Relaxed point defects in Mg2GeO4 (Pnma)

Each is one defect in a periodic cell, named by the atoms that it adds and removes. Nearby atoms may have rearranged, and its site needn't be the most stable one. Unless it was free, the lattice is the bulk crystal's, which may come from another functional.

As in place of one Ge atom (AsGe15Mg32O64, charge +1), loosely relaxed in HSE06:
112
Lattice="0 -6.0233 -9.8262 0 6.0233 -9.8262 10.2929 -6.0233 0" pbc="T T T"
Ge 0.977 -1.521 -17.509
Mg 5.15 -3.015 -17.207
Ge 9.309 -4.516 -16.888
O 6.075 -1.486 -16.18
O 0.625 1.508 -16.08
O 8.596 -5.903 -16.044
O 8.596 -3.128 -16.044
O 5.772 -4.514 -15.876
O 3.455 -3.126 -15.897
O 0.965 -1.503 -15.763
O 3.462 0.165 -15.832
Ge 4.176 -4.514 -15.055
Mg 10.29 -6.022 -14.744
Mg 7.459 -4.513 -14.709
Mg 0 -3.009 -14.74
Mg 2.817 -1.563 -14.728
Ge 6.123 -1.508 -14.434
O 9.347 -4.515 -13.721
O 6.839 -6.138 -13.592
O 6.842 -2.888 -13.591
O 4.522 -1.496 -13.616
O 9.669 -7.525 -13.416
O 1.694 -2.886 -13.431
O 1.701 -0.118 -13.438
O 4.197 -4.514 -13.31
Ge 0.967 -1.499 -12.591
Mg 7.988 -7.524 -12.25
Mg 5.147 -6.014 -12.281
Mg 2.306 -4.516 -12.314
Mg 5.146 -3.013 -12.281
Mg 5.163 -0.018 -12.277
Mg 2.262 1.508 -12.299
Mg 7.989 -1.507 -12.249
Ge 9.301 -4.515 -11.977
O 6.1 -7.519 -11.267
O 6.1 -1.508 -11.267
O 0.604 1.508 -11.155
O 8.595 -9.151 -11.134
O 8.587 -5.902 -11.131
O 0.625 -4.515 -11.148
O 8.586 -3.129 -11.131
O 8.595 0.121 -11.134
O 3.448 -5.9 -10.974
O 3.448 -3.126 -10.974
O 3.452 0.133 -11.019
O 5.763 1.51 -10.987
O 3.452 2.888 -11.02
O 5.763 -4.514 -10.943
O 0.941 -1.497 -10.848
O 0.941 4.515 -10.848
Ge 4.168 1.511 -10.156
Ge 4.164 -4.513 -10.134
Mg 2.831 -7.536 -9.876
Mg 2.832 -1.49 -9.876
Mg 10.287 -9.026 -9.827
Mg 10.281 -6.017 -9.828
Mg 7.458 -4.513 -9.801
Mg 10.283 -3.014 -9.828
Mg 10.285 -0.004 -9.827
Mg 7.459 1.511 -9.804
Ge 6.131 -7.53 -9.526
Ge 6.131 -1.496 -9.526
O 9.352 -10.538 -8.805
O 9.335 -4.515 -8.803
O 6.846 -8.913 -8.679
O 4.525 -7.531 -8.715
O 6.833 -6.135 -8.675
O 6.835 -2.891 -8.675
O 4.525 -1.496 -8.714
O 6.845 -0.113 -8.68
O 9.671 -7.52 -8.491
O 1.706 -6.158 -8.522
O 1.705 -2.872 -8.523
O 9.671 -1.509 -8.492
O 1.697 -0.108 -8.534
O 1.697 3.125 -8.535
O 4.183 -4.513 -8.373
O 4.201 1.509 -8.413
Ge 0.977 -1.486 -7.683
Mg 2.241 -4.514 -7.482
Mg 5.158 -6.046 -7.43
Mg 5.162 -2.983 -7.43
Mg 5.152 0.011 -7.38
Mg 2.308 1.508 -7.413
Mg 7.987 -7.529 -7.332
Mg 7.987 -1.501 -7.333
Ge 9.308 -4.514 -7.06
O 6.075 -1.519 -6.353
O 8.58 -5.895 -6.21
O 8.577 -3.136 -6.21
O 0.615 1.508 -6.248
O 3.454 0.121 -6.07
O 5.71 -4.513 -6.002
O 3.454 -3.172 -6.007
O 0.964 -1.503 -5.937
As 4.167 -4.512 -5.252
Mg 10.291 -9.032 -4.918
Mg 10.291 -6.021 -4.913
Mg 2.816 -1.442 -4.902
Mg 7.498 -4.513 -4.846
Ge 6.122 -1.496 -4.607
O 9.356 -4.514 -3.885
O 6.824 -6.129 -3.773
O 6.826 -2.897 -3.772
O 4.521 -1.51 -3.79
O 9.668 -7.528 -3.59
O 4.2 -4.515 -3.575
O 1.699 -2.889 -3.611
O 1.694 -0.122 -3.604
Ge 0.966 -1.509 -2.764
Mg 5.162 -2.985 -2.451
Ge 9.323 -4.515 -2.141

As in place of one Ge atom (AsGe15Mg32O64, atomic moments summing to 0.8 μB), loosely relaxed in HSE06:
112
Lattice="0 -6.0233 -9.8262 0 6.0233 -9.8262 10.2929 -6.0233 0" pbc="T T T"
Ge 0.975 -1.51 -17.515
Mg 5.147 -3.01 -17.196
Ge 9.32 -4.519 -16.883
O 6.093 -1.499 -16.168
O 0.637 1.504 -16.086
O 8.604 -5.906 -16.042
O 8.604 -3.131 -16.041
O 3.436 0.063 -15.998
O 5.777 -4.519 -15.87
O 3.451 -3.136 -15.896
O 0.936 -1.514 -15.77
Ge 4.178 -4.519 -15.056
Mg 2.831 -1.533 -14.783
Mg 7.464 -4.519 -14.705
Mg 0.012 0.001 -14.744
Ge 6.127 -1.506 -14.424
O 9.361 -4.519 -13.716
O 6.841 -6.137 -13.59
O 6.84 -2.902 -13.59
O 4.525 -1.5 -13.617
O 9.679 -7.521 -13.411
O 1.695 -2.899 -13.443
O 1.72 -0.123 -13.444
O 4.201 -4.519 -13.313
Ge 0.988 -1.506 -12.602
Mg 7.992 -7.524 -12.25
Mg 5.152 -6.024 -12.29
Mg 2.312 -4.519 -12.323
Mg 5.151 -3.013 -12.29
Mg 7.991 -1.514 -12.25
Mg 5.188 -0.009 -12.259
Mg 2.35 1.504 -12.313
Ge 9.331 -4.519 -11.971
O 6.107 -7.517 -11.249
O 0.626 -4.519 -11.161
O 6.106 -1.521 -11.249
O 0.64 1.504 -11.162
O 8.601 -9.151 -11.128
O 8.607 -5.904 -11.131
O 8.607 -3.134 -11.131
O 8.601 0.113 -11.129
O 3.456 -5.907 -10.987
O 5.78 -4.519 -10.965
O 3.456 -3.129 -10.987
O 3.465 0.114 -10.97
O 3.465 2.896 -10.97
O 0.95 -1.503 -10.859
O 5.794 1.504 -10.915
O 0.949 4.511 -10.859
Ge 4.181 -4.518 -10.154
Ge 4.181 1.505 -10.133
Mg 2.838 -7.532 -9.866
Mg 2.839 -1.506 -9.865
Mg 10.288 -9.031 -9.836
Mg 7.464 -4.52 -9.798
Mg 0.007 0.002 -9.828
Mg 10.288 -0.008 -9.836
Mg 7.469 1.504 -9.773
Mg 0.007 3.006 -9.828
Ge 6.127 -7.522 -9.504
Ge 6.127 -1.518 -9.503
O 9.35 -10.542 -8.802
O 9.348 -4.519 -8.799
O 6.855 -8.906 -8.663
O 4.524 -7.531 -8.701
O 6.834 -6.127 -8.662
O 6.835 -2.912 -8.662
O 4.524 -1.506 -8.701
O 6.854 -0.133 -8.663
O 9.666 -7.524 -8.497
O 1.683 -6.15 -8.55
O 1.683 -2.889 -8.549
O 9.666 -1.515 -8.497
O 1.699 -0.119 -8.523
O 1.699 3.126 -8.524
O 4.206 -4.519 -8.411
O 4.203 1.504 -8.388
Ge 0.975 -1.506 -7.689
Mg 2.29 -4.52 -7.486
Mg 5.13 -6.023 -7.361
Mg 5.13 -3.016 -7.361
Mg 5.147 -0.005 -7.37
Mg 2.308 1.504 -7.402
Mg 7.98 -7.533 -7.331
Mg 7.98 -1.505 -7.331
Ge 9.296 -4.519 -7.054
O 6.093 -1.516 -6.342
O 8.561 -5.898 -6.213
O 3.438 -3.079 -6.168
O 8.561 -3.14 -6.213
O 0.604 1.504 -6.244
O 3.451 0.121 -6.069
O 5.578 -4.52 -5.916
O 0.936 -1.501 -5.944
As 3.937 -4.52 -5.189
Mg 2.831 -1.482 -4.955
Mg 10.275 -6.025 -4.911
Mg 7.411 -4.519 -4.85
Mg 0.012 -3.015 -4.918
Mg 10.275 -3.013 -4.911
Ge 6.128 -1.509 -4.597
O 9.337 -4.519 -3.885
O 4.526 -1.514 -3.79
O 6.872 -6.164 -3.747
O 6.872 -2.875 -3.746
O 9.678 -7.541 -3.585
O 1.72 -2.893 -3.618
O 1.695 -0.117 -3.617
O 4.325 -4.518 -3.414
Ge 0.987 -1.51 -2.776
Mg 5.188 -3.005 -2.433
Ge 9.315 -4.519 -2.141

As in place of one Ge atom (AsGe15Mg32O64, charge -1), loosely relaxed in HSE06:
112
Lattice="0 -6.0233 -9.8262 0 6.0233 -9.8262 10.2929 -6.0233 0" pbc="T T T"
Ge 0.983 -1.535 -17.507
Mg 5.165 -2.972 -17.195
Ge 9.307 -4.513 -16.887
O 6.119 -1.469 -16.168
O 0.627 1.521 -16.098
O 8.608 -5.914 -16.038
O 8.56 -3.164 -16.015
O 5.782 -4.488 -15.872
O 3.483 -3.057 -15.889
O 0.953 -1.502 -15.763
O 3.508 0.142 -15.821
Ge 4.186 -4.448 -15.051
Mg 2.852 -1.486 -14.752
Mg 0.007 0.01 -14.756
Mg 7.466 -4.528 -14.703
Mg 10.275 -3.001 -14.733
Ge 6.137 -1.512 -14.425
O 9.363 -4.535 -13.687
O 6.803 -6.15 -13.598
O 6.864 -2.904 -13.589
O 4.546 -1.548 -13.594
O 9.655 -7.521 -13.429
O 1.686 -2.888 -13.445
O 1.698 -0.115 -13.449
O 4.209 -4.521 -13.307
O 4.298 1.373 -13.265
Ge 0.958 -1.499 -12.612
Mg 7.968 -7.536 -12.254
Mg 5.123 -6.047 -12.29
Mg 2.306 -4.509 -12.323
Mg 5.185 -3.039 -12.284
Mg 5.191 -0.052 -12.256
Mg 2.331 1.479 -12.289
Mg 8.005 -1.536 -12.242
Ge 9.351 -4.57 -11.935
O 6.152 -1.535 -11.269
O 6.076 -7.538 -11.249
O 0.611 -4.534 -11.18
O 8.578 -9.165 -11.136
O 8.599 -5.943 -11.11
O 8.622 -3.167 -11.118
O 8.594 0.103 -11.125
O 0.651 1.466 -11.115
O 3.445 -5.909 -10.981
O 5.78 -4.547 -10.951
O 3.49 -3.135 -11.023
O 3.452 0.106 -10.989
O 3.47 2.876 -10.976
O 0.933 -1.495 -10.881
O 5.789 1.476 -10.925
O 0.959 4.504 -10.847
Ge 4.173 -4.519 -10.149
Ge 4.179 1.479 -10.135
Mg 2.849 -7.54 -9.855
Mg 2.824 -1.534 -9.91
Mg 10.252 -9.007 -9.811
Mg 0.013 -6.024 -9.827
Mg 7.473 -4.517 -9.785
Mg 7.466 1.512 -9.777
Mg 0.016 2.988 -9.823
Mg 0.072 -0.074 -9.686
Ge 6.134 -7.498 -9.497
Ge 6.176 -1.498 -9.524
O 9.323 -10.566 -8.803
O 9.368 -4.538 -8.786
O 1.644 -3.056 -8.792
O 4.555 -1.43 -8.807
O 6.862 -8.892 -8.675
O 4.535 -7.494 -8.686
O 6.864 -6.118 -8.659
O 6.842 -2.895 -8.668
O 6.878 -0.115 -8.658
O 1.712 -6.178 -8.522
O 9.677 -1.525 -8.495
O 1.812 -0.226 -8.497
O 1.702 3.096 -8.515
O 9.841 -7.591 -8.381
O 4.202 -4.519 -8.403
O 4.214 1.539 -8.393
Ge 1.351 -1.726 -7.587
Mg 2.283 -4.476 -7.516
Mg 4.91 -2.883 -7.4
Mg 5.121 0.026 -7.382
Mg 2.306 1.446 -7.403
Mg 8.098 -7.53 -7.339
Mg 5.16 -5.957 -7.308
Mg 7.965 -1.506 -7.335
Ge 9.297 -4.507 -7.043
O 2.971 -2.462 -6.766
O 6.04 -1.484 -6.36
O 8.513 -5.852 -6.202
O 8.577 -3.109 -6.214
O 0.604 1.52 -6.238
O 3.432 0.218 -6.055
O 5.57 -4.362 -5.964
O 0.795 -1.471 -5.903
As 3.938 -4.36 -5.145
Mg 2.764 -1.436 -5.036
Mg 10.237 -6.025 -4.915
Mg 7.393 -4.5 -4.885
Mg 10.279 -3.009 -4.916
Ge 6.086 -1.517 -4.616
O 9.319 -4.508 -3.89
O 6.862 -6.151 -3.764
O 6.839 -2.877 -3.755
O 4.48 -1.554 -3.821
O 1.694 -2.919 -3.59
O 1.694 -0.115 -3.606
O 9.669 -7.53 -3.549
Ge 0.992 -1.512 -2.77
Mg 5.159 -3.053 -2.452
Ge 9.304 -4.532 -2.145

Rh in place of one Mg atom (Ge16Mg31O64Rh, charge +1), loosely relaxed in r2SCAN:
112
Lattice="0 -6.0233 -9.8262 0 6.0233 -9.8262 10.2929 -6.0233 0" pbc="T T T"
Ge 0.995 -1.53 -17.486
Mg 5.147 -3.01 -17.192
Ge 9.316 -4.532 -16.873
O 6.095 -1.501 -16.177
O 8.594 -3.133 -16.052
O 0.632 1.492 -16.074
O 8.599 -5.927 -16.042
O 5.773 -4.518 -15.874
O 3.442 -3.125 -15.9
O 3.431 0.114 -15.916
O 0.955 -1.507 -15.749
Ge 4.169 -4.517 -15.053
Mg 2.851 -1.506 -14.769
Mg 7.446 -4.521 -14.7
Mg 0 -0.005 -14.73
Ge 6.133 -1.502 -14.429
O 9.347 -4.518 -13.731
O 6.848 -6.142 -13.581
O 6.852 -2.898 -13.582
O 4.526 -1.503 -13.611
O 9.663 -7.535 -13.414
O 1.679 -2.919 -13.425
O 1.703 -0.125 -13.447
O 4.209 -4.519 -13.304
Ge 0.976 -1.508 -12.592
Mg 7.974 -7.517 -12.257
Mg 5.153 -6.024 -12.286
Mg 2.346 -4.525 -12.328
Mg 5.149 -3.013 -12.286
Mg 7.973 -1.549 -12.261
Mg 5.141 -0.005 -12.286
Mg 2.315 1.495 -12.321
Ge 9.318 -4.526 -11.98
O 6.092 -7.534 -11.267
O 6.103 -1.505 -11.269
O 0.632 1.503 -11.16
O 8.592 -9.159 -11.119
O 8.597 -5.911 -11.125
O 0.618 -4.544 -11.145
O 8.609 -3.128 -11.126
O 8.637 0.102 -11.106
O 3.442 -5.908 -10.988
O 5.775 -4.517 -10.957
O 3.441 -3.132 -10.992
O 3.445 0.107 -10.991
O 5.773 1.5 -10.963
O 3.446 2.887 -10.993
O 0.94 -1.516 -10.843
O 0.963 4.511 -10.838
Ge 4.171 -4.517 -10.138
Ge 4.166 1.496 -10.139
Mg 2.876 -7.547 -9.886
Mg 2.834 -1.509 -9.865
Mg 10.291 -9.016 -9.815
Mg 7.457 -4.516 -9.792
Mg -0.001 -0.002 -9.829
Rh 10.291 -0.009 -9.829
Mg 7.416 1.522 -9.773
Mg 0.002 2.989 -9.84
Ge 6.125 -7.52 -9.517
Ge 6.12 -1.508 -9.52
O 9.331 -10.541 -8.822
O 9.351 -4.511 -8.814
O 6.845 -8.912 -8.665
O 4.517 -7.525 -8.694
O 6.846 -6.132 -8.666
O 6.851 -2.892 -8.666
O 4.516 -1.509 -8.7
O 6.847 -0.115 -8.67
O 1.655 -6.125 -8.552
O 9.658 -7.529 -8.497
O 1.683 -2.899 -8.531
O 9.67 -1.484 -8.51
O 1.696 -0.116 -8.532
O 1.699 3.13 -8.537
O 4.189 -4.521 -8.389
O 4.2 1.508 -8.39
Ge 0.972 -1.501 -7.678
Mg 5.149 -6.021 -7.371
Mg 2.319 -4.475 -7.395
Mg 5.142 -3.013 -7.371
Mg 5.139 -0.001 -7.372
Mg 2.318 1.49 -7.4
Mg 7.975 -7.522 -7.336
Mg 7.943 -1.504 -7.327
Ge 9.316 -4.52 -7.065
O 6.081 -1.507 -6.352
O 8.588 -5.901 -6.21
O 8.613 -3.109 -6.233
O 0.628 1.507 -6.243
O 3.439 -3.128 -6.075
O 3.443 0.116 -6.076
O 5.765 -4.522 -6.046
O 0.944 -1.51 -5.927
Ge 4.158 -4.524 -5.228
Mg 2.844 -1.504 -4.956
Mg 10.292 -9.037 -4.917
Mg 10.292 -6.023 -4.928
Mg 7.44 -4.52 -4.888
Mg 0 3.01 -4.916
Ge 6.122 -1.509 -4.603
O 9.337 -4.519 -3.911
O 6.849 -2.901 -3.757
O 4.517 -1.507 -3.783
O 6.861 -6.141 -3.74
O 9.659 -7.52 -3.585
O 1.695 -2.895 -3.606
O 1.692 -0.1 -3.616
O 4.196 -4.524 -3.48
Ge 0.975 -1.495 -2.786
Mg 5.145 -3.016 -2.465
Ge 9.296 -4.496 -2.175

Rh in place of one Mg atom (Ge16Mg31O64Rh, charge +3, atomic moments summing to 1.9 μB), loosely relaxed in r2SCAN:
112
Lattice="0 -6.0233 -9.8262 0 6.0233 -9.8262 10.2929 -6.0233 0" pbc="T T T"
Ge 0.963 -1.533 -17.461
Mg 5.153 -3.016 -17.204
Ge 9.276 -4.52 -16.92
O 6.094 -1.5 -16.188
O 0.697 1.502 -16.101
O 8.663 -5.914 -16.033
O 8.665 -3.125 -16.034
O 3.338 0.19 -15.972
O 5.793 -4.52 -15.874
O 3.458 -3.131 -15.901
O 0.954 -1.487 -15.728
Ge 4.19 -4.52 -15.048
Mg 10.255 -6.072 -14.663
Mg 7.444 -4.52 -14.67
Mg 10.254 -2.969 -14.662
Mg 2.803 -1.604 -14.719
Ge 6.135 -1.504 -14.437
O 9.357 -4.521 -13.73
O 4.511 -1.473 -13.651
O 6.844 -6.146 -13.582
O 6.843 -2.895 -13.582
O 9.666 -7.556 -13.382
O 1.697 -2.905 -13.44
O 1.696 -0.131 -13.437
O 4.2 -4.521 -13.294
Ge 0.982 -1.523 -12.569
Mg 5.139 -6.03 -12.292
Mg 2.28 -4.521 -12.334
Mg 5.139 -3.011 -12.292
Mg 5.169 -0.002 -12.288
Mg 2.301 1.503 -12.31
Mg 7.973 -7.527 -12.247
Mg 7.972 -1.513 -12.246
Ge 9.324 -4.52 -11.971
O 6.081 -7.522 -11.279
O 6.081 -1.518 -11.279
O 0.593 -4.521 -11.167
O 0.637 1.503 -11.15
O 8.56 -9.156 -11.132
O 8.602 -5.913 -11.126
O 8.603 -3.127 -11.126
O 8.559 0.116 -11.132
O 3.401 -5.919 -10.971
O 3.402 -3.119 -10.97
O 3.461 0.13 -11.02
O 5.785 1.503 -10.979
O 3.463 2.878 -11.021
O 5.739 -4.521 -10.912
O 0.97 -1.532 -10.813
O 0.969 4.538 -10.812
Ge 4.118 -4.52 -10.163
Ge 4.191 1.504 -10.152
Mg 10.217 -9.033 -9.895
Mg 2.891 -7.61 -9.931
Mg 2.891 -1.429 -9.931
Mg 10.216 -0.007 -9.894
Mg 7.481 -4.52 -9.809
Mg 0.012 -0.004 -9.845
Mg 7.432 1.503 -9.815
Mg 0.012 3.01 -9.844
Ge 6.139 -7.525 -9.533
Ge 6.139 -1.514 -9.533
O 9.365 -10.543 -8.824
O 9.389 -4.521 -8.817
O 6.856 -8.912 -8.671
O 4.524 -7.498 -8.708
O 6.86 -6.13 -8.678
O 6.858 -2.91 -8.677
O 4.524 -1.54 -8.708
O 6.858 -0.128 -8.671
O 9.702 -7.573 -8.507
O 9.702 -1.466 -8.506
O 1.761 -0.195 -8.533
O 1.76 3.201 -8.533
O 1.663 -6.007 -8.401
O 4.098 -4.52 -8.354
O 1.661 -3.035 -8.401
O 4.204 1.504 -8.402
Ge 0.962 -1.484 -7.635
Mg 5.226 -6.041 -7.408
Mg 5.224 -2.998 -7.407
Mg 5.153 0.001 -7.378
Mg 2.345 1.503 -7.395
Mg 7.983 -7.525 -7.344
Rh 2.321 -4.521 -7.327
Mg 7.982 -1.514 -7.343
Ge 9.326 -4.52 -7.069
O 6.094 -1.515 -6.362
O 0.645 1.503 -6.26
O 8.603 -5.916 -6.228
O 8.604 -3.124 -6.229
O 5.726 -4.52 -6.072
O 3.339 -3.207 -6.146
O 3.457 0.115 -6.076
O 0.953 -1.531 -5.902
Ge 4.187 -4.52 -5.187
Mg 10.285 -6.013 -4.9
Mg 7.476 -4.52 -4.88
Mg 10.285 -3.028 -4.9
Mg 2.803 -1.413 -4.894
Ge 6.135 -1.511 -4.611
O 9.337 -4.521 -3.913
O 6.84 -6.126 -3.773
O 6.839 -2.914 -3.774
O 4.511 -1.543 -3.825
O 9.666 -7.507 -3.556
O 1.694 -2.887 -3.61
O 1.699 -0.113 -3.615
O 4.184 -4.52 -3.474
Ge 0.982 -1.494 -2.742
Mg 5.169 -3.014 -2.463
Ge 9.276 -4.52 -2.169

Rh in place of one Mg atom (Ge16Mg31O64Rh, charge -1), loosely relaxed in r2SCAN:
112
Lattice="0 -6.0233 -9.8262 0 6.0233 -9.8262 10.2929 -6.0233 0" pbc="T T T"
Ge 0.938 -1.515 -17.515
Mg 5.157 -3.001 -17.218
Ge 9.328 -4.574 -16.885
O 6.103 -1.5 -16.195
O 8.608 -3.163 -16.057
O 0.637 1.467 -16.062
O 8.595 -5.944 -16.018
O 5.797 -4.515 -15.891
O 3.495 -3.102 -15.95
O 3.436 0.128 -15.926
O 0.953 -1.497 -15.772
Ge 4.191 -4.485 -15.074
Mg 2.82 -1.482 -14.775
Mg 0.007 2.974 -14.756
Mg 7.473 -4.531 -14.716
Mg 0.035 -0.079 -14.648
Ge 6.131 -1.501 -14.445
O 9.357 -4.552 -13.721
O 1.871 -2.896 -13.683
O 6.858 -6.142 -13.588
O 6.855 -2.899 -13.601
O 4.535 -1.498 -13.624
O 9.706 -7.652 -13.378
O 1.679 -0.251 -13.37
O 4.257 -4.515 -13.323
Ge 1.021 -1.781 -12.518
Mg 2.379 -4.483 -12.448
Mg 5.173 -6.016 -12.287
Mg 5.169 -3 -12.291
Mg 7.973 -1.525 -12.262
Mg 5.149 0.006 -12.284
Mg 2.269 1.39 -12.325
Mg 8.028 -7.626 -12.226
Ge 9.307 -4.541 -11.97
O 0.795 -3.623 -11.613
O 6.092 -7.526 -11.274
O 6.085 -1.503 -11.265
O 8.569 -9.224 -11.075
O 8.592 -5.932 -11.123
O 8.547 -3.155 -11.134
O 8.444 0.095 -11.141
O 0.608 1.569 -11.14
O 3.416 -5.87 -11.014
O 5.772 -4.53 -10.96
O 3.508 -3.065 -11.003
O 3.461 0.143 -10.985
O 5.758 1.53 -10.974
O 3.444 2.931 -10.994
O 0.913 4.487 -10.868
O 1.013 -1.316 -10.798
Ge 4.154 -4.49 -10.158
Ge 4.162 1.542 -10.144
Mg 2.808 -7.51 -9.875
Mg 2.836 -1.458 -9.866
Mg 7.448 -4.517 -9.796
Mg 10.225 -2.989 -9.813
Mg 0.015 -2.933 -9.848
Mg 0.016 0.047 -9.816
Mg 7.451 1.527 -9.845
Ge 6.117 -7.511 -9.527
Ge 6.128 -1.488 -9.514
O 9.31 -10.493 -8.819
O 9.314 -4.533 -8.8
O 6.827 -8.905 -8.674
O 4.507 -7.499 -8.713
O 6.839 -6.126 -8.67
O 6.817 -2.9 -8.664
O 4.516 -1.49 -8.693
O 6.834 -0.098 -8.657
O 1.595 -6.114 -8.585
O 1.737 3.167 -8.557
O 9.671 -7.501 -8.489
O 1.699 -2.873 -8.522
O 1.711 -0.078 -8.485
O 4.177 -4.514 -8.405
O 4.203 1.521 -8.396
O 9.599 -1.73 -8.339
Ge 0.982 -1.479 -7.67
Mg 5.15 -6.012 -7.378
Mg 2.289 -4.509 -7.428
Mg 5.129 -3.006 -7.377
Mg 5.144 0.01 -7.378
Mg 2.313 1.552 -7.406
Mg 7.99 -7.546 -7.341
Mg 7.951 -1.55 -7.271
Ge 9.285 -4.522 -7.05
O 6.074 -1.508 -6.344
O 0.613 1.503 -6.257
O 8.597 -5.937 -6.204
O 8.545 -3.183 -6.134
O 3.449 -3.117 -6.079
O 3.452 0.137 -6.064
O 5.774 -4.52 -6.039
O 0.948 -1.514 -5.918
Ge 4.163 -4.516 -5.232
Mg 2.84 -1.496 -4.954
Mg 10.268 -6.035 -4.901
Mg 0.036 2.966 -4.903
Mg 7.49 -4.522 -4.807
Ge 6.124 -1.508 -4.594
O 6.846 -6.147 -3.753
O 9.376 -4.584 -3.821
O 4.514 -1.494 -3.78
O 6.821 -2.904 -3.739
O 9.658 -7.578 -3.601
O 1.705 -2.937 -3.628
O 1.698 -0.137 -3.61
O 4.181 -4.527 -3.483
Ge 0.971 -1.546 -2.794
Mg 5.121 -3.005 -2.465
Ge 9.52 -4.552 -2.032
Rh 10.177 -5.973 -0.159

Rh in place of one Mg atom (Ge16Mg31O64Rh, atomic moments summing to 1 μB), loosely relaxed in r2SCAN:
112
Lattice="0 -6.0233 -9.8262 0 6.0233 -9.8262 10.2929 -6.0233 0" pbc="T T T"
Ge 1.048 -1.535 -17.475
Mg 5.146 -3.02 -17.208
Ge 9.303 -4.525 -16.885
O 6.085 -1.515 -16.193
O 0.623 1.489 -16.084
O 8.582 -5.91 -16.033
O 8.594 -3.126 -16.041
O 5.768 -4.52 -15.877
O 3.441 -3.127 -15.903
O 3.471 0.108 -15.875
O 0.953 -1.52 -15.729
Ge 4.162 -4.519 -15.057
Mg 2.834 -1.506 -14.766
Mg 10.289 -6.028 -14.741
Mg 7.449 -4.516 -14.707
Ge 6.1 -1.511 -14.445
O 9.344 -4.512 -13.728
O 6.837 -6.134 -13.586
O 6.837 -2.894 -13.589
O 4.504 -1.518 -13.606
O 9.655 -7.522 -13.421
O 1.682 -2.907 -13.432
O 1.694 -0.118 -13.442
O 4.196 -4.52 -13.308
Ge 0.965 -1.507 -12.595
Mg 7.975 -7.505 -12.258
Mg 5.143 -6.02 -12.287
Mg 2.311 -4.528 -12.332
Mg 5.129 -3.012 -12.288
Mg 7.952 -1.509 -12.271
Mg 5.146 0.006 -12.286
Mg 2.305 1.504 -12.323
Ge 9.315 -4.505 -11.977
O 6.09 -7.525 -11.276
O 6.067 -1.513 -11.273
O 0.575 -4.531 -11.22
O 8.365 0.202 -11.248
O 0.625 1.508 -11.157
O 8.603 -9.101 -11.135
O 8.587 -5.893 -11.131
O 8.6 -3.107 -11.13
O 3.444 -5.907 -10.996
O 5.769 -4.512 -10.963
O 3.427 -3.136 -10.991
O 3.43 0.114 -10.99
O 5.741 1.521 -10.958
O 3.427 2.902 -10.991
O 0.94 -1.511 -10.846
O 0.994 4.483 -10.847
Ge 4.163 -4.518 -10.14
Ge 4.14 1.51 -10.139
Mg 2.86 -7.518 -9.851
Mg 2.828 -1.51 -9.868
Mg 10.283 -9.044 -9.845
Mg 10.287 -6.025 -9.832
Mg 7.453 -4.515 -9.797
Rh 10.291 -0.001 -9.827
Mg 7.42 1.494 -9.814
Mg -0.001 3.017 -9.82
Ge 6.14 -7.535 -9.526
Ge 6.118 -1.507 -9.525
O 9.286 -10.508 -8.818
O 9.341 -4.516 -8.819
O 6.854 -8.927 -8.674
O 4.539 -7.547 -8.707
O 6.85 -6.139 -8.676
O 6.855 -2.889 -8.674
O 4.512 -1.513 -8.702
O 6.837 -0.118 -8.669
O 9.656 -7.535 -8.508
O 1.681 -2.921 -8.535
O 1.694 -0.134 -8.534
O 1.677 3.075 -8.529
O 1.92 -6.229 -8.416
O 4.215 -4.512 -8.392
O 9.705 -1.497 -8.445
O 4.19 1.499 -8.39
Ge 0.966 -1.523 -7.688
Mg 5.137 -6.031 -7.379
Mg 2.329 -4.519 -7.394
Mg 5.152 -3.012 -7.377
Mg 5.139 -0.004 -7.378
Mg 2.305 1.478 -7.407
Mg 7.976 -7.531 -7.341
Mg 7.97 -1.498 -7.333
Ge 9.316 -4.52 -7.07
O 6.085 -1.504 -6.357
O 8.586 -5.909 -6.224
O 8.599 -3.119 -6.233
O 0.625 1.496 -6.244
O 5.777 -4.507 -6.059
O 3.445 -3.131 -6.076
O 3.443 0.11 -6.079
O 0.938 -1.514 -5.937
Ge 4.181 -4.514 -5.22
Mg 2.832 -1.509 -4.958
Mg 10.288 -9.037 -4.919
Mg 10.285 -6.021 -4.924
Mg 7.447 -4.519 -4.899
Mg 10.287 -3.013 -4.919
Ge 6.119 -1.505 -4.608
O 9.328 -4.506 -3.936
O 6.81 -6.133 -3.79
O 6.84 -2.898 -3.762
O 4.513 -1.505 -3.788
O 9.659 -7.514 -3.58
O 1.688 -2.901 -3.624
O 1.7 -0.116 -3.632
O 4.196 -4.511 -3.471
Ge 0.979 -1.502 -2.78
Mg 5.134 -3.005 -2.457
Ge 9.234 -4.49 -2.19
